Relaxed surfaces of Li5TaO5 (C2/m)

Miller indices refer to the conventional cell with roughly a = 9.7 Å, b = 4.0 Å, c = 5.8 Å, beta = 108.7°. A slab's termination, or an adsorbate's site, needn't be the most stable one. Unless it was free, the lattice is the bulk crystal's, which may come from another functional.

A (010) slab (30 Li, 30 O and 6 Ta atoms), relaxed in r2SCAN+rVV10:
66
Lattice="5.7779 0 0 -2.6915 9.1607 0 0 0 24.8683" pbc="T T F"
Li 0 0 7.075
O 1.635 1.455 7.28
O -1.346 4.58 7.337
O 1.451 7.706 7.28
O 4.363 1.287 7.433
Li 3.142 2.793 7.368
Li -0.055 6.368 7.368
O -1.277 7.874 7.433
Li 0.027 2.531 7.481
Li 3.059 6.629 7.481
Ta 2.889 0 7.628
Ta -1.346 4.58 9.205
O 0.019 3.132 9.395
O 2.993 3.229 9.402
Li 1.543 4.58 9.408
O 0.093 5.932 9.402
O 3.067 6.029 9.395
O 2.889 0 9.478
Li 4.324 1.763 9.466
Li 1.564 1.983 9.469
Li 1.522 7.177 9.469
Li -1.237 7.397 9.466
Li 0 0 11.407
O 4.344 1.336 11.437
O 1.542 1.441 11.429
Li -0.005 2.631 11.416
Li 3.047 2.835 11.392
O -1.346 4.58 11.386
Li 0.039 6.325 11.392
Li 3.091 6.53 11.416
O 1.544 7.72 11.429
O -1.257 7.825 11.437
Ta 2.889 0 11.59
Ta -1.346 4.58 13.278
O 0.001 3.139 13.44
O 2.977 3.244 13.431
O 0.109 5.916 13.431
O 3.086 6.021 13.44
O 2.889 0 13.483
Li 4.274 1.745 13.476
Li 1.548 1.95 13.453
Li 1.543 4.58 13.461
Li 1.539 7.211 13.453
Li -1.187 7.416 13.476
Li -0.021 2.597 15.399
Li 2.997 2.817 15.402
O -1.346 4.58 15.39
Li 0.089 6.344 15.402
Li 3.107 6.564 15.399
Li 0 0 15.46
O 1.524 1.449 15.474
O 4.328 1.351 15.467
O 1.562 7.712 15.474
O -1.241 7.809 15.467
Ta 2.889 0 15.664
Ta -1.346 4.58 17.241
Li 1.516 2.049 17.387
O 2.958 3.293 17.435
O 0.128 5.867 17.435
Li 1.57 7.112 17.387
O 2.889 0 17.531
Li 4.179 1.787 17.5
Li -1.093 7.373 17.5
O -0.092 3.125 17.589
O 3.179 6.035 17.589
Li 1.543 4.58 17.793

A (110) slab (30 Li, 30 O and 6 Ta atoms), relaxed in r2SCAN+rVV10:
66
Lattice="6.5488 0 0 0.9236 8.8148 0 0 0 25.8681" pbc="T T F"
O 6.579 5.808 7.461
Li 6.698 4.01 8.132
Li 1.91 5.893 8.237
Li 3.852 8.208 8.214
Li 4.997 1.435 8.287
O 6.706 2.054 8.605
O 3.811 6.394 8.601
O 5.689 8.457 8.632
O 1.942 4.092 8.879
Ta 5.763 6.496 8.944
Li 3.823 4.437 9.051
Li 1.05 8.656 9.117
Ta 1.865 2.266 9.474
O 3.824 2.279 9.508
O 1.97 0.282 9.595
O 5.643 4.687 9.801
O 1.002 6.787 9.833
Li 2.842 7.212 10.247
Li 3.843 0.335 10.271
Li 5.495 2.895 10.291
Li 0.953 4.912 10.428
O 5.072 7.114 11.053
O 1.403 2.584 11.233
Li 5.347 5.024 11.722
Li 1.608 0.613 11.828
Li 7.241 6.972 11.776
Li 3.476 2.598 12.042
O 3.494 0.732 12.338
O 5.339 3.034 12.305
O 2.528 7.481 12.285
O 0.677 5.11 12.394
Ta 4.458 7.603 12.752
Li 5.335 1.029 12.934
Li 2.522 5.436 12.934
Ta 0.586 3.27 13.116
O 0.627 1.326 13.53
O 4.367 5.763 13.474
O 2.517 3.392 13.583
O 6.254 7.839 13.563
Li 1.569 8.275 13.826
Li 2.513 1.445 14.04
Li 4.353 3.901 14.093
Li 6.246 5.848 14.146
O 3.642 8.289 14.635
O 6.522 3.759 14.815
Li 4.091 5.961 15.44
Li 0.278 1.723 15.597
Li 2.202 3.661 15.621
Li 6.098 7.977 15.577
O 4.043 4.086 16.035
O 5.951 6.185 16.067
O 2.151 1.776 16.273
O 1.221 8.594 16.36
Ta 3.18 8.607 16.394
Li 3.995 2.217 16.751
Li 1.222 6.436 16.817
Ta 5.83 4.377 16.924
O 3.103 6.781 16.989
O 5.905 2.416 17.236
O 3.964 0.004 17.263
O 1.234 4.478 17.267
Li 5.673 0.623 17.581
Li 3.135 4.98 17.631
Li 1.193 2.664 17.654
Li 4.896 6.863 17.736
O 5.014 5.065 18.407

A (001) slab (20 Li, 20 O and 4 Ta atoms), relaxed in r2SCAN+rVV10:
44
Lattice="5.2284 0 0 -2.1875 7.3721 0 0 0 25.851" pbc="T T F"
Li 5.036 0.073 7.664
O 3.532 0.696 8.405
Li 3.894 2.746 8.476
O -0.271 4.424 8.494
Li 0.231 6.337 8.521
O -1.422 7.079 9.168
Li 1.888 1.403 9.335
O 2.317 3.335 9.311
Li 3.366 5.052 9.407
Ta 0.694 4.02 10.104
O 1.434 5.889 10.114
Ta 4.381 0.355 10.229
O -0.111 2.189 10.157
Li 3.186 3.033 11.01
Li -0.519 6.65 10.955
O 2.777 0.986 11.132
O -0.899 4.703 11.163
O 1.531 3.692 11.938
O -2.145 7.342 11.9
Li 1.243 1.679 12.079
Li 2.772 5.295 12.092
Li -0.082 4.378 12.86
Li 3.42 0.715 12.991
Li 2.095 3.414 13.772
Li -1.621 7.17 13.759
O 1.807 1.401 13.913
O 3.295 5.123 13.951
O 4.237 0.39 14.688
O 0.561 4.107 14.719
Li 0.152 2.06 14.841
Li 1.669 5.815 14.896
Ta -1.043 4.737 15.622
Ta 2.644 1.073 15.747
O 3.449 2.904 15.694
O -0.284 6.576 15.737
Li 5.2 0.041 16.444
O 1.021 1.758 16.54
Li 1.45 3.69 16.516
O 2.572 5.386 16.683
Li 0.919 6.128 17.33
O 3.609 0.669 17.357
Li -0.556 2.347 17.375
O -0.194 4.397 17.446
Li 3.53 5.02 18.187
